Relaxed structures from a DFT study of these cases:
- P on Si's site in CoSi2 (Fm-3m)
- interstitial P in CoSi2 (Fm-3m)
- P on Co's site in CoSi2 (Fm-3m)

They can include metastable forms and reference structures, such as a clean host or a free molecule. Learned potentials proposed many of the starting structures, and made any amorphous part.

A periodic cell (Co64PSi128), relaxed in r2SCAN:
193
Lattice="0 10.632 10.632 10.632 0 10.632 10.632 10.632 0" pbc="T T T"
Si 3.998 4.007 1.331
Si 6.652 6.643 1.331
Si 1.423 1.446 1.423
Si 9.089 9.2 1.543
Co 2.661 0.034 2.661
Co 5.319 2.666 2.659
Co 7.961 5.296 2.671
Si 3.999 1.345 3.999
Si 1.331 4.007 3.998
Si 3.987 3.996 3.987
Si 6.635 3.986 3.997
Si 9.301 6.643 3.98
Si 3.989 6.658 3.989
Si 6.647 6.651 3.985
Si 6.638 9.315 3.994
Si 9.311 9.303 4.021
Si 11.953 9.303 4.021
Si 9.308 11.979 4.018
Si 11.956 11.979 4.018
Co 5.316 0.003 5.316
Co 2.659 2.666 5.319
Co 7.973 2.666 5.313
Co 5.316 5.327 5.316
Co 10.632 5.334 5.305
Co 7.981 7.979 5.309
Co 13.283 7.979 5.309
Co 10.632 10.628 5.313
Si 6.633 1.345 6.633
Si 3.997 3.986 6.635
Si 6.645 3.996 6.645
Si 9.301 4.007 6.634
Si 3.985 6.651 6.647
Si 6.643 6.658 6.643
Si 9.303 6.652 6.646
Si 11.961 6.652 6.646
Si 3.994 9.315 6.638
Si 6.644 9.302 6.644
Si 14.62 9.302 6.644
Si 6.646 11.963 6.646
Si 9.299 11.959 6.645
Si 11.965 11.959 6.645
Si 14.617 11.963 6.646
Si 9.308 14.615 6.643
Si 11.956 14.615 6.643
Si 1.331 6.643 6.652
Si 9.301 9.306 6.657
Si 11.963 9.306 6.657
Co 7.971 0.034 7.971
Co 5.313 2.666 7.973
Co 10.632 2.679 7.969
Co 2.671 5.296 7.961
Co 7.97 5.328 7.97
Co 13.294 5.328 7.97
Co 5.309 7.979 7.981
Co 10.632 7.98 7.973
Co 15.955 7.979 7.981
Co 7.972 10.632 7.972
Co 13.292 10.632 7.972
Co 10.632 13.278 7.966
Co 10.632 18.583 8.053
Si 1.543 9.2 9.089
Si 9.209 1.446 9.209
Si 6.634 4.007 9.301
Si 9.301 4.028 9.301
Si 11.962 4.028 9.301
Si 3.98 6.643 9.301
Si 6.646 6.652 9.303
Si 9.299 6.657 9.299
Si 11.965 6.657 9.299
Si 14.618 6.652 9.303
Si 4.021 9.303 9.311
Si 6.657 9.306 9.301
Si 9.302 9.306 9.302
Si 11.962 9.306 9.302
Si 14.607 9.306 9.301
Si 17.243 9.303 9.311
Si 4.018 11.979 9.308
Si 6.645 11.959 9.299
Si 9.302 11.952 9.302
Si 11.961 11.952 9.302
Si 14.619 11.959 9.299
Si 17.246 11.979 9.308
Si 6.643 14.615 9.308
Si 9.287 14.578 9.287
Si 11.977 14.578 9.287
Si 14.621 14.615 9.308
Si 9.296 17.172 9.296
Si 11.968 17.172 9.296
P 10.632 0.195 10.632
Co 7.969 2.679 10.632
Co 13.295 2.679 10.632
Co 5.305 5.334 10.632
Co 10.632 5.331 10.632
Co 15.959 5.334 10.632
Co 7.973 7.98 10.632
Co 13.291 7.98 10.632
Co 5.313 10.628 10.632
Co 10.632 10.627 10.632
Co 15.951 10.628 10.632
Co 7.966 13.278 10.632
Co 13.297 13.278 10.632
Co 10.632 15.866 10.632
Co 8.053 18.583 10.632
Co 13.211 18.583 10.632
Co 10.632 19.344 10.632
Si 9.301 4.028 11.962
Si 11.962 4.028 11.962
Si 6.646 6.652 11.961
Si 9.299 6.657 11.965
Si 11.965 6.657 11.965
Si 14.618 6.652 11.961
Si 4.021 9.303 11.953
Si 6.657 9.306 11.963
Si 9.302 9.306 11.962
Si 11.962 9.306 11.962
Si 14.607 9.306 11.963
Si 17.243 9.303 11.953
Si 4.018 11.979 11.956
Si 6.645 11.959 11.965
Si 9.302 11.952 11.961
Si 11.961 11.952 11.961
Si 14.619 11.959 11.965
Si 17.246 11.979 11.956
Si 6.643 14.615 11.956
Si 9.287 14.578 11.977
Si 11.977 14.578 11.977
Si 14.621 14.615 11.956
Si 17.266 14.639 11.963
Si 9.296 17.172 11.968
Si 11.968 17.172 11.968
Si 14.612 17.275 11.963
Si 19.841 12.078 12.055
Si 12.175 19.832 12.175
Co 10.632 18.583 13.211
Co 10.632 2.679 13.295
Co 7.97 5.328 13.294
Co 13.294 5.328 13.294
Co 5.309 7.979 13.283
Co 10.632 7.98 13.291
Co 15.955 7.979 13.283
Co 7.972 10.632 13.292
Co 13.292 10.632 13.292
Co 18.603 10.666 13.293
Co 10.632 13.278 13.297
Co 15.945 13.298 13.291
Co 13.303 15.928 13.303
Si 9.303 6.652 14.618
Si 11.961 6.652 14.618
Si 6.644 9.302 14.62
Si 9.301 9.306 14.607
Si 11.963 9.306 14.607
Si 14.62 9.302 14.62
Si 6.646 11.963 14.617
Si 9.299 11.959 14.619
Si 11.965 11.959 14.619
Si 14.617 11.963 14.617
Si 17.265 11.977 14.631
Si 9.308 14.615 14.621
Si 11.956 14.615 14.621
Si 14.629 14.618 14.629
Si 17.277 14.628 14.618
Si 19.933 14.639 14.63
Si 11.963 17.275 14.612
Si 14.617 17.282 14.617
Si 17.275 17.29 14.621
Si 14.626 19.947 14.626
Co 15.948 10.635 15.948
Co 13.291 13.298 15.945
Co 15.948 15.959 15.948
Co 10.632 5.334 15.959
Co 7.981 7.979 15.955
Co 13.283 7.979 15.955
Co 10.632 10.628 15.951
Co 18.605 13.298 15.951
Si 9.311 9.303 17.243
Si 11.953 9.303 17.243
Si 9.308 11.979 17.246
Si 11.956 11.979 17.246
Si 14.631 11.977 17.265
Si 11.963 14.639 17.266
Si 14.618 14.628 17.277
Si 17.267 14.618 17.267
Si 14.621 17.29 17.275
Si 17.279 17.282 17.279
Si 19.933 17.275 17.284
Si 17.27 19.947 17.27
Co 13.293 10.666 18.603
Co 15.951 13.298 18.605
Co 18.593 15.928 18.593
Si 19.721 19.832 19.721
Si 12.055 12.078 19.841
Si 14.63 14.639 19.933
Si 17.284 17.275 19.933

A periodic cell (Co63PSi128), relaxed in r2SCAN:
192
Lattice="0 10.632 10.632 10.632 0 10.632 10.632 10.632 0" pbc="T T T"
P 0 0 0
Co 2.641 2.641 0
Co 5.316 5.316 0
Co 7.991 7.991 0
Si 3.988 3.988 1.327
Si 6.644 6.644 1.327
Si 1.42 1.42 1.42
Si 9.211 9.211 1.42
Co 2.641 0 2.641
Co 0 2.641 2.641
Co 10.632 7.991 2.641
Co 7.991 10.632 2.641
Co 5.317 2.659 2.659
Co 2.659 5.317 2.659
Co 7.973 5.315 2.659
Co 5.315 7.973 2.659
Si 3.988 1.327 3.988
Si 1.327 3.988 3.988
Si 3.987 3.987 3.987
Si 6.645 3.987 3.987
Si 3.987 6.645 3.987
Si 6.645 6.645 3.987
Si 9.305 6.644 3.988
Si 6.644 9.305 3.988
Si 9.302 9.302 4.018
Si 11.962 9.302 4.018
Si 9.302 11.962 4.018
Si 11.962 11.962 4.018
Co 5.316 0 5.316
Co 2.659 2.659 5.317
Co 7.973 2.659 5.315
Co 0 5.316 5.316
Co 5.316 5.316 5.316
Co 10.632 5.316 5.316
Co 2.659 7.973 5.315
Co 7.973 7.973 5.317
Co 13.291 7.973 5.317
Co 5.316 10.632 5.316
Co 10.632 10.632 5.32
Co 7.973 13.291 5.317
Si 6.644 1.327 6.644
Si 3.987 3.987 6.645
Si 6.645 3.987 6.645
Si 9.305 3.988 6.644
Si 1.327 6.644 6.644
Si 3.987 6.645 6.645
Si 6.645 6.645 6.645
Si 9.303 6.646 6.646
Si 11.961 6.646 6.646
Si 3.988 9.305 6.644
Si 6.646 9.303 6.646
Si 14.617 9.303 6.646
Si 6.646 11.961 6.646
Si 14.617 11.961 6.646
Si 9.303 14.617 6.646
Si 11.961 14.617 6.646
Si 9.301 9.301 6.652
Si 11.963 9.301 6.652
Si 9.301 11.963 6.652
Si 11.963 11.963 6.652
Co 7.991 0 7.991
Co 10.632 2.641 7.991
Co 5.315 2.659 7.973
Co 2.659 5.315 7.973
Co 7.973 5.317 7.973
Co 13.291 5.317 7.973
Co 0 7.991 7.991
Co 5.317 7.973 7.973
Co 10.632 7.975 7.975
Co 15.946 7.973 7.973
Co 2.641 10.632 7.991
Co 7.975 10.632 7.975
Co 13.289 10.632 7.975
Co 5.317 13.291 7.973
Co 10.632 13.289 7.975
Co 7.973 15.946 7.973
Si 9.211 1.42 9.211
Si 1.42 9.211 9.211
Si 6.644 3.988 9.305
Si 9.302 4.018 9.302
Si 11.962 4.018 9.302
Si 3.988 6.644 9.305
Si 6.646 6.646 9.303
Si 14.617 6.646 9.303
Si 9.301 6.652 9.301
Si 11.963 6.652 9.301
Si 4.018 9.302 9.302
Si 6.652 9.301 9.301
Si 9.303 9.303 9.303
Si 11.961 9.303 9.303
Si 14.612 9.301 9.301
Si 17.246 9.302 9.302
Si 4.018 11.962 9.302
Si 6.652 11.963 9.301
Si 9.303 11.961 9.303
Si 11.961 11.961 9.303
Si 14.612 11.963 9.301
Si 17.246 11.962 9.302
Si 6.646 14.617 9.303
Si 9.301 14.612 9.301
Si 11.963 14.612 9.301
Si 14.617 14.617 9.303
Si 9.302 17.246 9.302
Si 11.962 17.246 9.302
Co 7.991 2.641 10.632
Co 5.316 5.316 10.632
Co 10.632 5.32 10.632
Co 2.641 7.991 10.632
Co 7.975 7.975 10.632
Co 13.289 7.975 10.632
Co 5.32 10.632 10.632
Co 10.632 10.632 10.632
Co 15.944 10.632 10.632
Co 7.975 13.289 10.632
Co 13.289 13.289 10.632
Co 10.632 15.944 10.632
Si 9.302 4.018 11.962
Si 11.962 4.018 11.962
Si 6.646 6.646 11.961
Si 14.617 6.646 11.961
Si 9.301 6.652 11.963
Si 11.963 6.652 11.963
Si 4.018 9.302 11.962
Si 6.652 9.301 11.963
Si 9.303 9.303 11.961
Si 11.961 9.303 11.961
Si 14.612 9.301 11.963
Si 17.246 9.302 11.962
Si 4.018 11.962 11.962
Si 6.652 11.963 11.963
Si 9.303 11.961 11.961
Si 11.961 11.961 11.961
Si 14.612 11.963 11.963
Si 17.246 11.962 11.962
Si 6.646 14.617 11.961
Si 9.301 14.612 11.963
Si 11.963 14.612 11.963
Si 14.617 14.617 11.961
Si 17.276 14.62 11.959
Si 9.302 17.246 11.962
Si 11.962 17.246 11.962
Si 14.62 17.276 11.959
Si 19.843 12.052 12.052
Si 12.052 19.843 12.052
Co 7.973 5.317 13.291
Co 5.317 7.973 13.291
Co 10.632 7.975 13.289
Co 7.975 10.632 13.289
Co 13.289 10.632 13.289
Co 10.632 13.289 13.289
Co 15.946 13.291 13.291
Co 13.291 15.946 13.291
Si 9.303 6.646 14.617
Si 11.961 6.646 14.617
Si 6.646 9.303 14.617
Si 9.301 9.301 14.612
Si 11.963 9.301 14.612
Si 14.617 9.303 14.617
Si 6.646 11.961 14.617
Si 9.301 11.963 14.612
Si 11.963 11.963 14.612
Si 14.617 11.961 14.617
Si 17.276 11.959 14.62
Si 9.303 14.617 14.617
Si 11.961 14.617 14.617
Si 14.619 14.619 14.619
Si 17.277 14.619 14.619
Si 19.937 14.62 14.62
Si 11.959 17.276 14.62
Si 14.619 17.277 14.619
Si 17.277 17.277 14.619
Si 14.62 19.937 14.62
Co 7.973 7.973 15.946
Co 10.632 10.632 15.944
Co 13.291 13.291 15.946
Co 15.948 15.948 15.948
Si 9.302 9.302 17.246
Si 11.962 9.302 17.246
Si 9.302 11.962 17.246
Si 11.962 11.962 17.246
Si 14.62 11.959 17.276
Si 11.959 14.62 17.276
Si 14.619 14.619 17.277
Si 17.277 14.619 17.277
Si 14.619 17.277 17.277
Si 17.277 17.277 17.277
Si 19.937 17.276 17.276
Si 17.276 19.937 17.276
Si 12.052 12.052 19.843
Si 19.843 19.843 19.843
Si 14.62 14.62 19.937
Si 17.276 17.276 19.937

A periodic cell (Co64PSi127), relaxed in r2SCAN:
192
Lattice="0 10.632 10.632 10.632 0 10.632 10.632 10.632 0" pbc="T T T"
Co 0.038 0.038 0.038
Co 2.62 2.62 0.038
Co 5.308 5.308 0.002
Co 7.981 7.981 0.002
P 1.329 1.329 1.329
Si 3.981 3.981 1.331
Si 6.645 6.645 1.325
Si 9.309 9.309 1.331
Co 2.62 0.038 2.62
Co 0.038 2.62 2.62
Co 5.32 2.66 2.66
Co 2.66 5.32 2.66
Co 7.974 5.316 2.657
Co 5.316 7.974 2.657
Co 10.63 7.97 2.66
Co 7.97 10.63 2.66
Si 3.981 1.331 3.981
Si 1.331 3.981 3.981
Si 3.989 3.989 3.989
Si 6.646 3.989 3.989
Si 3.989 6.646 3.989
Si 6.645 6.645 3.986
Si 9.301 6.644 3.989
Si 6.644 9.301 3.989
Si 9.301 9.301 3.989
Si 11.959 9.309 3.981
Si 9.309 11.959 3.981
Si 11.961 11.961 4.024
Co 5.308 0.002 5.308
Co 2.66 2.66 5.32
Co 7.974 2.657 5.316
Co 0.002 5.308 5.308
Co 5.317 5.317 5.317
Co 10.633 5.316 5.316
Co 2.657 7.974 5.316
Co 7.973 7.973 5.317
Co 13.288 7.981 5.308
Co 5.316 10.633 5.316
Co 10.63 10.63 5.32
Co 7.981 13.288 5.308
Si 6.645 1.325 6.645
Si 3.989 3.989 6.646
Si 6.645 3.986 6.645
Si 9.301 3.989 6.644
Si 1.325 6.645 6.645
Si 3.986 6.645 6.645
Si 6.645 6.645 6.645
Si 9.304 6.645 6.645
Si 11.965 6.645 6.645
Si 3.989 9.301 6.644
Si 6.645 9.304 6.645
Si 9.301 9.301 6.646
Si 11.962 9.303 6.646
Si 14.619 9.303 6.643
Si 6.645 11.965 6.645
Si 9.303 11.962 6.646
Si 14.619 11.96 6.646
Si 9.303 14.619 6.643
Si 11.96 14.619 6.646
Si 11.961 11.961 6.652
Co 7.981 0.002 7.981
Co 5.316 2.657 7.974
Co 10.63 2.66 7.97
Co 2.657 5.316 7.974
Co 7.973 5.317 7.973
Co 13.288 5.308 7.981
Co 0.002 7.981 7.981
Co 5.317 7.973 7.973
Co 10.633 7.974 7.974
Co 2.66 10.63 7.97
Co 7.974 10.633 7.974
Co 13.291 10.631 7.975
Co 5.308 13.288 7.981
Co 10.631 13.291 7.975
Si 9.309 1.331 9.309
Si 6.644 3.989 9.301
Si 9.301 3.989 9.301
Si 11.959 3.981 9.309
Si 3.989 6.644 9.301
Si 6.645 6.645 9.304
Si 9.301 6.646 9.301
Si 11.962 6.646 9.303
Si 14.619 6.643 9.303
Si 1.331 9.309 9.309
Si 3.989 9.301 9.301
Si 6.646 9.301 9.301
Si 9.303 9.303 9.303
Si 11.961 9.303 9.303
Si 14.62 9.302 9.302
Si 17.279 9.303 9.303
Si 3.981 11.959 9.309
Si 6.646 11.962 9.303
Si 9.303 11.961 9.303
Si 11.961 11.961 9.303
Si 14.619 11.961 9.303
Si 17.276 11.96 9.303
Si 6.643 14.619 9.303
Si 9.302 14.62 9.302
Si 11.961 14.619 9.303
Si 14.619 14.619 9.303
Si 9.303 17.279 9.303
Si 11.96 17.276 9.303
Co 7.97 2.66 10.63
Co 5.316 5.316 10.633
Co 10.63 5.32 10.63
Co 2.66 7.97 10.63
Co 7.974 7.974 10.633
Co 13.291 7.975 10.631
Co 5.32 10.63 10.63
Co 10.632 10.632 10.632
Co 15.947 10.631 10.631
Co 7.975 13.291 10.631
Co 13.29 13.29 10.632
Co 10.631 15.947 10.631
Si 9.309 3.981 11.959
Si 11.961 4.024 11.961
Si 6.645 6.645 11.965
Si 9.303 6.646 11.962
Si 14.619 6.646 11.96
Si 11.961 6.652 11.961
Si 3.981 9.309 11.959
Si 6.646 9.303 11.962
Si 9.303 9.303 11.961
Si 11.961 9.303 11.961
Si 14.619 9.303 11.961
Si 17.276 9.303 11.96
Si 4.024 11.961 11.961
Si 6.652 11.961 11.961
Si 9.303 11.961 11.961
Si 11.961 11.961 11.961
Si 14.619 11.961 11.961
Si 17.27 11.961 11.961
Si 19.898 11.961 11.961
Si 6.646 14.619 11.96
Si 9.303 14.619 11.961
Si 11.961 14.619 11.961
Si 14.619 14.619 11.961
Si 17.276 14.619 11.962
Si 9.303 17.276 11.96
Si 11.961 17.27 11.961
Si 14.619 17.276 11.962
Si 11.961 19.898 11.961
Co 7.981 5.308 13.288
Co 5.308 7.981 13.288
Co 10.631 7.975 13.291
Co 7.975 10.631 13.291
Co 13.29 10.632 13.29
Co 10.632 13.29 13.29
Co 15.947 13.291 13.291
Co 13.291 15.947 13.291
Si 9.303 6.643 14.619
Si 11.96 6.646 14.619
Si 6.643 9.303 14.619
Si 9.302 9.302 14.62
Si 11.961 9.303 14.619
Si 14.619 9.303 14.619
Si 6.646 11.96 14.619
Si 9.303 11.961 14.619
Si 11.961 11.961 14.619
Si 14.619 11.961 14.619
Si 17.276 11.962 14.619
Si 9.303 14.619 14.619
Si 11.961 14.619 14.619
Si 14.62 14.62 14.62
Si 17.279 14.619 14.619
Si 19.952 14.602 14.602
Si 11.962 17.276 14.619
Si 14.619 17.279 14.619
Si 17.277 17.277 14.614
Si 14.602 19.952 14.602
Co 10.631 10.631 15.947
Co 13.291 13.291 15.947
Co 15.949 15.949 15.949
Co 18.605 18.605 15.949
Si 9.303 9.303 17.279
Si 11.96 9.303 17.276
Si 9.303 11.96 17.276
Si 11.961 11.961 17.27
Si 14.619 11.962 17.276
Si 11.962 14.619 17.276
Si 14.619 14.619 17.279
Si 17.277 14.614 17.277
Si 14.614 17.277 17.277
Si 17.277 17.277 17.277
Si 19.94 17.277 17.277
Si 17.277 19.94 17.277
Co 18.605 15.949 18.605
Co 15.949 18.605 18.605
Si 11.961 11.961 19.898
Si 17.277 17.277 19.94
Si 14.602 14.602 19.952
Si 19.952 19.952 19.952
